Relaxed surfaces of Zr6Zn7Al13 (Cmmm)

Miller indices refer to the conventional cell with roughly a = 4.1 Å, b = 52.6 Å, c = 4.1 Å. A slab's termination, or an adsorbate's site, needn't be the most stable one. Unless it was free, the lattice is the bulk crystal's, which may come from another functional.

A (010) slab (13 Al, 7 Zn and 6 Zr atoms), relaxed in RPBE:
26
Lattice="4.106 0 0 0 4.1337 0 0 0 39.6427" pbc="T T F"
Al 2.053 0 7.505
Al 0 2.067 7.509
Zr 0 0 9.612
Zn 2.053 2.067 9.614
Al 2.053 0 11.648
Al 0 2.067 11.648
Zr 0 0 13.698
Zn 2.053 2.067 13.697
Al 2.053 0 15.745
Al 0 2.067 15.749
Zr 0 0 17.761
Zn 2.053 2.067 17.795
Al 2.053 0 19.821
Zn 0 2.067 19.821
Zn 2.053 2.067 21.848
Zr 0 0 21.882
Al 2.053 0 23.898
Al 0 2.067 23.894
Zr 0 0 25.945
Zn 2.053 2.067 25.946
Al 2.053 0 27.995
Al 0 2.067 27.995
Zr 0 0 30.03
Zn 2.053 2.067 30.028
Al 2.053 0 32.138
Al 0 2.067 32.133

A (010) slab with Cl added as an adsorbate (26 Al, 1 Cl, 14 Zn and 12 Zr atoms), relaxed in RPBE with the first 44 atoms held:
53
Lattice="4.106 4.1337 0 -4.106 4.1337 0 0 0 39.6427" pbc="T T F"
Al 0 2.067 6.259
Al -2.053 4.134 6.255
Al 2.053 4.134 6.255
Al 0 6.201 6.259
Zr 0 0 8.362
Zn -2.053 2.067 8.364
Zn 2.053 2.067 8.364
Zr 0 4.134 8.362
Al 0 2.067 10.398
Al -2.053 4.134 10.398
Al 2.053 4.134 10.398
Al 0 6.201 10.398
Zr 0 0 12.448
Zn -2.053 2.067 12.447
Zn 2.053 2.067 12.447
Zr 0 4.134 12.448
Al 0 2.067 14.499
Al -2.053 4.134 14.495
Al 2.053 4.134 14.495
Al 0 6.201 14.499
Zr 0 0 16.511
Zn -2.053 2.067 16.545
Zn 2.053 2.067 16.545
Zr 0 4.134 16.511
Zn 0 2.067 18.571
Al -2.053 4.134 18.571
Al 2.053 4.134 18.571
Zn 0 6.201 18.571
Zr 0 0 20.632
Zn -2.053 2.067 20.598
Zn 2.053 2.067 20.598
Zr 0 4.134 20.632
Al 0 2.067 22.644
Al -2.053 4.134 22.648
Al 2.053 4.134 22.648
Al 0 6.201 22.644
Zr 0 0 24.695
Zn -2.053 2.067 24.696
Zn 2.053 2.067 24.696
Zr 0 4.134 24.695
Al 0 2.067 26.745
Al -2.053 4.134 26.745
Al 2.053 4.134 26.745
Al 0 6.201 26.745
Zn 2.058 2.072 28.596
Zr -4.106 4.133 28.828
Zr -0.017 4.115 28.789
Zn 2.049 6.196 28.937
Al 2.018 3.908 30.747
Al -0.213 6.162 30.741
Al 0.081 2.056 30.86
Al -2.062 4.217 30.865
Cl -1.464 2.682 32.663

A (010) slab with Cl added as an adsorbate (26 Al, 1 Cl, 14 Zn and 12 Zr atoms), relaxed in RPBE with the first 44 atoms held:
53
Lattice="4.106 4.1337 0 -4.106 4.1337 0 0 0 39.6427" pbc="T T F"
Al 0 2.067 6.259
Al -2.053 4.134 6.255
Al 2.053 4.134 6.255
Al 0 6.201 6.259
Zr 0 0 8.362
Zn -2.053 2.067 8.364
Zn 2.053 2.067 8.364
Zr 0 4.134 8.362
Al 0 2.067 10.398
Al -2.053 4.134 10.398
Al 2.053 4.134 10.398
Al 0 6.201 10.398
Zr 0 0 12.448
Zn -2.053 2.067 12.447
Zn 2.053 2.067 12.447
Zr 0 4.134 12.448
Al 0 2.067 14.499
Al -2.053 4.134 14.495
Al 2.053 4.134 14.495
Al 0 6.201 14.499
Zr 0 0 16.511
Zn -2.053 2.067 16.545
Zn 2.053 2.067 16.545
Zr 0 4.134 16.511
Zn 0 2.067 18.571
Al -2.053 4.134 18.571
Al 2.053 4.134 18.571
Zn 0 6.201 18.571
Zr 0 0 20.632
Zn -2.053 2.067 20.598
Zn 2.053 2.067 20.598
Zr 0 4.134 20.632
Al 0 2.067 22.644
Al -2.053 4.134 22.648
Al 2.053 4.134 22.648
Al 0 6.201 22.644
Zr 0 0 24.695
Zn -2.053 2.067 24.696
Zn 2.053 2.067 24.696
Zr 0 4.134 24.695
Al 0 2.067 26.745
Al -2.053 4.134 26.745
Al 2.053 4.134 26.745
Al 0 6.201 26.745
Zn 2.044 6.201 28.552
Zr -0.007 0.015 28.834
Zr -0.007 4.119 28.834
Zn -2.037 6.201 28.801
Al -0.578 2.067 30.814
Al 2.035 3.951 30.832
Al -2.071 4.316 30.832
Al 0.415 6.201 30.829
Cl -1.612 6.201 32.592

A (010) slab with Cl added as an adsorbate (26 Al, 1 Cl, 14 Zn and 12 Zr atoms), relaxed in RPBE with the first 44 atoms held:
53
Lattice="4.106 4.1337 0 -4.106 4.1337 0 0 0 39.6427" pbc="T T F"
Al 0 2.067 6.259
Al -2.053 4.134 6.255
Al 2.053 4.134 6.255
Al 0 6.201 6.259
Zr 0 0 8.362
Zn -2.053 2.067 8.364
Zn 2.053 2.067 8.364
Zr 0 4.134 8.362
Al 0 2.067 10.398
Al -2.053 4.134 10.398
Al 2.053 4.134 10.398
Al 0 6.201 10.398
Zr 0 0 12.448
Zn -2.053 2.067 12.447
Zn 2.053 2.067 12.447
Zr 0 4.134 12.448
Al 0 2.067 14.499
Al -2.053 4.134 14.495
Al 2.053 4.134 14.495
Al 0 6.201 14.499
Zr 0 0 16.511
Zn -2.053 2.067 16.545
Zn 2.053 2.067 16.545
Zr 0 4.134 16.511
Zn 0 2.067 18.571
Al -2.053 4.134 18.571
Al 2.053 4.134 18.571
Zn 0 6.201 18.571
Zr 0 0 20.632
Zn -2.053 2.067 20.598
Zn 2.053 2.067 20.598
Zr 0 4.134 20.632
Al 0 2.067 22.644
Al -2.053 4.134 22.648
Al 2.053 4.134 22.648
Al 0 6.201 22.644
Zr 0 0 24.695
Zn -2.053 2.067 24.696
Zn 2.053 2.067 24.696
Zr 0 4.134 24.695
Al 0 2.067 26.745
Al -2.053 4.134 26.745
Al 2.053 4.134 26.745
Al 0 6.201 26.745
Zn 2.053 2.084 28.789
Zr -4.084 4.134 28.769
Zr -0.022 4.134 28.769
Zn 2.053 6.184 28.789
Al -0.001 2.067 30.768
Al -0.001 6.201 30.768
Al 2.053 4.134 30.886
Al -2.054 4.134 30.95
Cl -2.065 4.134 33.147

A (010) slab with OH added as an adsorbate (26 Al, 1 H, 1 O, 14 Zn and 12 Zr atoms), relaxed in RPBE with the first 44 atoms held:
54
Lattice="4.106 4.1337 0 -4.106 4.1337 0 0 0 39.6427" pbc="T T F"
Al 0 2.067 6.259
Al -2.053 4.134 6.255
Al 2.053 4.134 6.255
Al 0 6.201 6.259
Zr 0 0 8.362
Zn -2.053 2.067 8.364
Zn 2.053 2.067 8.364
Zr 0 4.134 8.362
Al 0 2.067 10.398
Al -2.053 4.134 10.398
Al 2.053 4.134 10.398
Al 0 6.201 10.398
Zr 0 0 12.448
Zn -2.053 2.067 12.447
Zn 2.053 2.067 12.447
Zr 0 4.134 12.448
Al 0 2.067 14.499
Al -2.053 4.134 14.495
Al 2.053 4.134 14.495
Al 0 6.201 14.499
Zr 0 0 16.511
Zn -2.053 2.067 16.545
Zn 2.053 2.067 16.545
Zr 0 4.134 16.511
Zn 0 2.067 18.571
Al -2.053 4.134 18.571
Al 2.053 4.134 18.571
Zn 0 6.201 18.571
Zr 0 0 20.632
Zn -2.053 2.067 20.598
Zn 2.053 2.067 20.598
Zr 0 4.134 20.632
Al 0 2.067 22.644
Al -2.053 4.134 22.648
Al 2.053 4.134 22.648
Al 0 6.201 22.644
Zr 0 0 24.695
Zn -2.053 2.067 24.696
Zn 2.053 2.067 24.696
Zr 0 4.134 24.695
Al 0 2.067 26.745
Al -2.053 4.134 26.745
Al 2.053 4.134 26.745
Al 0 6.201 26.745
Zn 2.044 6.19 28.637
Zr -4.079 4.16 28.747
Zr -0.007 4.129 28.844
Zn 2.06 2.076 28.904
Al 2.11 4.325 30.776
Al 0.2 6.259 30.774
Al -0.028 2.054 30.911
Al -2.069 4.12 30.914
O 1.204 1.219 32.175
H 1.789 1.804 32.69

A (010) slab with OH added as an adsorbate (26 Al, 1 H, 1 O, 14 Zn and 12 Zr atoms), relaxed in RPBE with the first 44 atoms held:
54
Lattice="4.106 4.1337 0 -4.106 4.1337 0 0 0 39.6427" pbc="T T F"
Al 0 2.067 6.259
Al -2.053 4.134 6.255
Al 2.053 4.134 6.255
Al 0 6.201 6.259
Zr 0 0 8.362
Zn -2.053 2.067 8.364
Zn 2.053 2.067 8.364
Zr 0 4.134 8.362
Al 0 2.067 10.398
Al -2.053 4.134 10.398
Al 2.053 4.134 10.398
Al 0 6.201 10.398
Zr 0 0 12.448
Zn -2.053 2.067 12.447
Zn 2.053 2.067 12.447
Zr 0 4.134 12.448
Al 0 2.067 14.499
Al -2.053 4.134 14.495
Al 2.053 4.134 14.495
Al 0 6.201 14.499
Zr 0 0 16.511
Zn -2.053 2.067 16.545
Zn 2.053 2.067 16.545
Zr 0 4.134 16.511
Zn 0 2.067 18.571
Al -2.053 4.134 18.571
Al 2.053 4.134 18.571
Zn 0 6.201 18.571
Zr 0 0 20.632
Zn -2.053 2.067 20.598
Zn 2.053 2.067 20.598
Zr 0 4.134 20.632
Al 0 2.067 22.644
Al -2.053 4.134 22.648
Al 2.053 4.134 22.648
Al 0 6.201 22.644
Zr 0 0 24.695
Zn -2.053 2.067 24.696
Zn 2.053 2.067 24.696
Zr 0 4.134 24.695
Al 0 2.067 26.745
Al -2.053 4.134 26.745
Al 2.053 4.134 26.745
Al 0 6.201 26.745
Zn -2.053 6.179 28.587
Zn -2.053 2.102 28.778
Zr 0.031 4.121 28.822
Zr 4.075 4.121 28.822
Al -0.201 2.038 30.815
Al 0.201 6.172 30.815
Al 2.053 3.525 30.856
Al -2.053 4.441 30.861
O -2.053 2.825 32.003
H -2.053 2.87 32.976

A (010) slab with OH added as an adsorbate (26 Al, 1 H, 1 O, 14 Zn and 12 Zr atoms), relaxed in RPBE with the first 44 atoms held:
54
Lattice="4.106 4.1337 0 -4.106 4.1337 0 0 0 39.6427" pbc="T T F"
Al 0 2.067 6.259
Al -2.053 4.134 6.255
Al 2.053 4.134 6.255
Al 0 6.201 6.259
Zr 0 0 8.362
Zn -2.053 2.067 8.364
Zn 2.053 2.067 8.364
Zr 0 4.134 8.362
Al 0 2.067 10.398
Al -2.053 4.134 10.398
Al 2.053 4.134 10.398
Al 0 6.201 10.398
Zr 0 0 12.448
Zn -2.053 2.067 12.447
Zn 2.053 2.067 12.447
Zr 0 4.134 12.448
Al 0 2.067 14.499
Al -2.053 4.134 14.495
Al 2.053 4.134 14.495
Al 0 6.201 14.499
Zr 0 0 16.511
Zn -2.053 2.067 16.545
Zn 2.053 2.067 16.545
Zr 0 4.134 16.511
Zn 0 2.067 18.571
Al -2.053 4.134 18.571
Al 2.053 4.134 18.571
Zn 0 6.201 18.571
Zr 0 0 20.632
Zn -2.053 2.067 20.598
Zn 2.053 2.067 20.598
Zr 0 4.134 20.632
Al 0 2.067 22.644
Al -2.053 4.134 22.648
Al 2.053 4.134 22.648
Al 0 6.201 22.644
Zr 0 0 24.695
Zn -2.053 2.067 24.696
Zn 2.053 2.067 24.696
Zr 0 4.134 24.695
Al 0 2.067 26.745
Al -2.053 4.134 26.745
Al 2.053 4.134 26.745
Al 0 6.201 26.745
Zn 2.05 2.085 28.796
Zr -4.078 4.134 28.756
Zr -0.023 4.134 28.774
Zn 2.05 6.182 28.796
Al -0.026 2.052 30.763
Al -0.026 6.215 30.763
Al -2.064 4.134 30.949
Al 2.07 4.134 30.904
O -2.398 4.134 32.685
H -1.67 4.134 33.324
